Relaxed structures from a DFT study of CH2CHCHCH2 adsorbed on Al-terminated θ-CuAl2(001)

They can include metastable forms and reference structures, such as a clean host or a free molecule. Learned potentials proposed many of the starting structures, and made any amorphous part.

A slab (Al64C4Cu24H6), relaxed in rev-vdW-DF2 with the first 48 atoms held:
98
Lattice="12.0884 0 0 0 12.0884 0 0 0 22.5" pbc="T T F"
Al 3.979 0.957 6
Al 10.023 0.957 6
Al 0.957 2.065 6
Al 7.001 2.065 6
Al 5.088 3.979 6
Al 11.132 3.979 6
Al 2.065 5.088 6
Al 8.11 5.088 6
Al 3.979 7.001 6
Al 10.023 7.001 6
Al 0.957 8.11 6
Al 7.001 8.11 6
Al 5.088 10.023 6
Al 11.132 10.023 6
Al 2.065 11.132 6
Al 8.11 11.132 6
Cu 0 0 7.218
Cu 6.044 0 7.218
Cu 3.022 3.022 7.218
Cu 9.066 3.022 7.218
Cu 0 6.044 7.218
Cu 6.044 6.044 7.218
Cu 3.022 9.066 7.218
Cu 9.066 9.066 7.218
Al 2.065 0.957 8.435
Al 8.11 0.957 8.435
Al 5.088 2.065 8.435
Al 11.132 2.065 8.435
Al 0.957 3.979 8.435
Al 7.001 3.979 8.435
Al 3.979 5.088 8.435
Al 10.023 5.088 8.435
Al 2.065 7.001 8.435
Al 8.11 7.001 8.435
Al 5.088 8.11 8.435
Al 11.132 8.11 8.435
Al 0.957 10.023 8.435
Al 7.001 10.023 8.435
Al 3.979 11.132 8.435
Al 10.023 11.132 8.435
Cu 0 0 9.653
Cu 6.044 0 9.653
Cu 3.022 3.022 9.653
Cu 9.066 3.022 9.653
Cu 0 6.044 9.653
Cu 6.044 6.044 9.653
Cu 3.022 9.066 9.653
Cu 9.066 9.066 9.653
Al 3.955 0.932 10.809
Al 10.012 0.924 10.816
Al 0.944 2.08 10.795
Al 6.998 2.062 10.847
Al 5.09 3.982 10.847
Al 11.144 3.963 10.794
Al 2.076 5.121 10.818
Al 8.133 5.112 10.809
Al 3.961 7.009 10.816
Al 10.046 7.025 10.811
Al 6.997 8.129 10.817
Al 5.091 10.004 10.818
Al 2.042 11.108 10.811
Al 8.127 11.123 10.817
Al 0.944 8.113 10.955
Al 11.145 10.019 10.956
Cu 12.08 0.009 12.092
Cu 3.03 3.034 12.123
Cu 9.057 3.011 12.123
Cu 0.009 6.033 12.092
Cu 6.046 6.051 12.123
Cu 2.989 9.054 12.149
Cu 9.099 9.079 12.149
Cu 6.043 12.081 12.123
Al 8.241 0.797 13.054
Al 2.076 0.967 13.089
Al 5.122 2.094 13.105
Al 11.155 2.091 13.096
Al 0.929 3.948 13.094
Al 6.965 3.95 13.104
Al 10.011 5.077 13.088
Al 3.848 5.247 13.054
Al 8.127 6.969 13.093
Al 5.102 8.132 13.124
Al 6.983 9.998 13.123
Al 3.96 11.165 13.093
Al 10.89 7.828 13.361
Al 1.196 10.301 13.36
Al 1.973 7.082 13.455
Al 10.118 11.052 13.456
C 11.903 8.32 15.062
C 0.185 9.807 15.062
C 1.041 7.418 15.205
C 11.046 10.71 15.206
H 0.754 6.412 15.559
H 11.334 11.715 15.564
H 11.183 8.144 15.892
H 0.905 9.984 15.892
H 1.748 7.831 15.952
H 10.339 10.294 15.951

A slab (Al64C4Cu24H6), relaxed in rev-vdW-DF2 with the first 48 atoms held:
98
Lattice="12.0884 0 0 0 12.0884 0 0 0 22.5" pbc="T T F"
Al 3.979 0.957 6
Al 10.023 0.957 6
Al 0.957 2.065 6
Al 7.001 2.065 6
Al 5.088 3.979 6
Al 11.132 3.979 6
Al 2.065 5.088 6
Al 8.11 5.088 6
Al 3.979 7.001 6
Al 10.023 7.001 6
Al 0.957 8.11 6
Al 7.001 8.11 6
Al 5.088 10.023 6
Al 11.132 10.023 6
Al 2.065 11.132 6
Al 8.11 11.132 6
Cu 0 0 7.218
Cu 6.044 0 7.218
Cu 3.022 3.022 7.218
Cu 9.066 3.022 7.218
Cu 0 6.044 7.218
Cu 6.044 6.044 7.218
Cu 3.022 9.066 7.218
Cu 9.066 9.066 7.218
Al 2.065 0.957 8.435
Al 8.11 0.957 8.435
Al 5.088 2.065 8.435
Al 11.132 2.065 8.435
Al 0.957 3.979 8.435
Al 7.001 3.979 8.435
Al 3.979 5.088 8.435
Al 10.023 5.088 8.435
Al 2.065 7.001 8.435
Al 8.11 7.001 8.435
Al 5.088 8.11 8.435
Al 11.132 8.11 8.435
Al 0.957 10.023 8.435
Al 7.001 10.023 8.435
Al 3.979 11.132 8.435
Al 10.023 11.132 8.435
Cu 0 0 9.653
Cu 6.044 0 9.653
Cu 3.022 3.022 9.653
Cu 9.066 3.022 9.653
Cu 0 6.044 9.653
Cu 6.044 6.044 9.653
Cu 3.022 9.066 9.653
Cu 9.066 9.066 9.653
Al 10.015 0.95 10.805
Al 0.969 2.047 10.808
Al 6.972 2.064 10.811
Al 5.085 3.95 10.811
Al 11.146 3.954 10.8
Al 2.092 5.105 10.789
Al 3.972 6.994 10.806
Al 9.999 6.978 10.808
Al 0.957 8.128 10.825
Al 6.976 8.124 10.801
Al 5.069 10.036 10.809
Al 11.15 10.024 10.825
Al 8.126 11.158 10.789
Al 3.958 0.936 10.883
Al 8.103 5.081 10.854
Al 2.097 11.164 10.857
Cu 3.013 2.994 12.124
Cu 9.027 3.034 12.128
Cu 6.055 6.006 12.128
Cu 12.085 6.059 12.102
Cu 9.08 9.063 12.102
Cu 6.015 12.081 12.124
Cu 0.027 0.013 12.153
Cu 3.034 9.094 12.153
Al 8.113 0.942 13.108
Al 11.097 2.136 13.072
Al 6.825 3.804 13.076
Al 0.906 4.019 13.054
Al 3.964 5.09 13.108
Al 9.998 5.124 13.102
Al 2.103 6.952 13.093
Al 8.146 6.976 13.102
Al 5.157 8.077 13.072
Al 11.14 8.119 13.109
Al 0.894 9.962 13.085
Al 7.04 9.974 13.054
Al 9.974 11.169 13.093
Al 4.967 1.947 13.306
Al 1.678 1.353 13.428
Al 4.372 10.747 13.427
C 2.178 1.292 15.403
C 4.304 11.252 15.4
C 4.583 0.598 15.581
C 3.612 1.569 15.583
H 1.874 0.311 15.801
H 5.616 0.898 15.788
H 3.913 2.603 15.789
H 3.321 10.951 15.795
H 1.548 2.072 15.854
H 5.081 10.622 15.856
